Relaxed crystal structures

Ta6PtSn (Pm-3), relaxed in r2SCAN:
{"group": "Pm-3", "cell": {"a": 5.229}, "sites": [["Sn", "1a", 0, 0, 0], ["Pt", "1b", 0.5, 0.5, 0.5], ["Ta", "6f", 0.2537, 0, 0.5]]}

BaPt3P (P4mm), relaxed in r2SCAN:
{"group": "P4mm", "cell": {"a": 4.288, "c": 5.307}, "sites": [["Ba", "1a", 0, 0, 0], ["Pt", "2c", 0.5, 0, 0.4994], ["Pt", "1b", 0.5, 0.5, 0.1344], ["P", "1b", 0.5, 0.5, 0.6981]]}

CaPt3P (P4mm), relaxed in r2SCAN:
{"group": "P4mm", "cell": {"a": 4.013, "c": 5.424}, "sites": [["Ca", "1a", 0, 0, 0], ["Pt", "2c", 0.5, 0, 0.5044], ["Pt", "1b", 0.5, 0.5, 0.1401], ["P", "1b", 0.5, 0.5, 0.733]]}

RhPtP (F-43m), relaxed in PBEsol:
{"group": "F-43m", "cell": {"a": 5.573}, "sites": [["P", "4a", 0, 0, 0], ["Rh", "4c", 0.25, 0.25, 0.25], ["Pt", "4d", 0.75, 0.75, 0.75]]}

Pt3PbP (P4mm), relaxed in r2SCAN:
{"group": "P4mm", "cell": {"a": 4.003, "c": 5.734}, "sites": [["Pb", "1a", 0, 0, 0], ["Pt", "2c", 0.5, 0, 0.4076], ["Pt", "1b", 0.5, 0.5, 0.0216], ["P", "1b", 0.5, 0.5, 0.622]]}

Pt3PbP (P4mm), relaxed in PBEsol:
{"group": "P4mm", "cell": {"a": 3.988, "c": 5.625}, "sites": [["Pb", "1a", 0, 0, 0], ["Pt", "2c", 0.5, 0, 0.4226], ["Pt", "1b", 0.5, 0.5, 0.0497], ["P", "1b", 0.5, 0.5, 0.6424]]}

Pt3BiP (P4mm), relaxed in PBEsol:
{"group": "P4mm", "cell": {"a": 4.024, "c": 5.561}, "sites": [["Bi", "1a", 0, 0, 0], ["Pt", "2c", 0.5, 0, 0.4212], ["Pt", "1b", 0.5, 0.5, 0.0488], ["P", "1b", 0.5, 0.5, 0.6408]]}

Pt3SnP (P4mm), relaxed in PBEsol:
{"group": "P4mm", "cell": {"a": 3.875, "c": 5.936}, "sites": [["Sn", "1a", 0, 0, 0], ["Pt", "2c", 0.5, 0, 0.3571], ["Pt", "1b", 0.5, 0.5, -0.0364], ["P", "1b", 0.5, 0.5, 0.5818]]}

Pt3TlP (P4mm), relaxed in PBEsol:
{"group": "P4mm", "cell": {"a": 3.915, "c": 5.745}, "sites": [["Tl", "1a", 0, 0, 0], ["Pt", "2c", 0.5, 0, 0.4113], ["Pt", "1b", 0.5, 0.5, 0.0335], ["P", "1b", 0.5, 0.5, 0.6341]]}

Pt3SbP (P4mm), relaxed in r2SCAN:
{"group": "P4mm", "cell": {"a": 3.928, "c": 5.941}, "sites": [["Sb", "1a", 0, 0, 0], ["Pt", "2c", 0.5, 0, 0.3587], ["Pt", "1b", 0.5, 0.5, -0.0427], ["P", "1b", 0.5, 0.5, 0.5785]]}
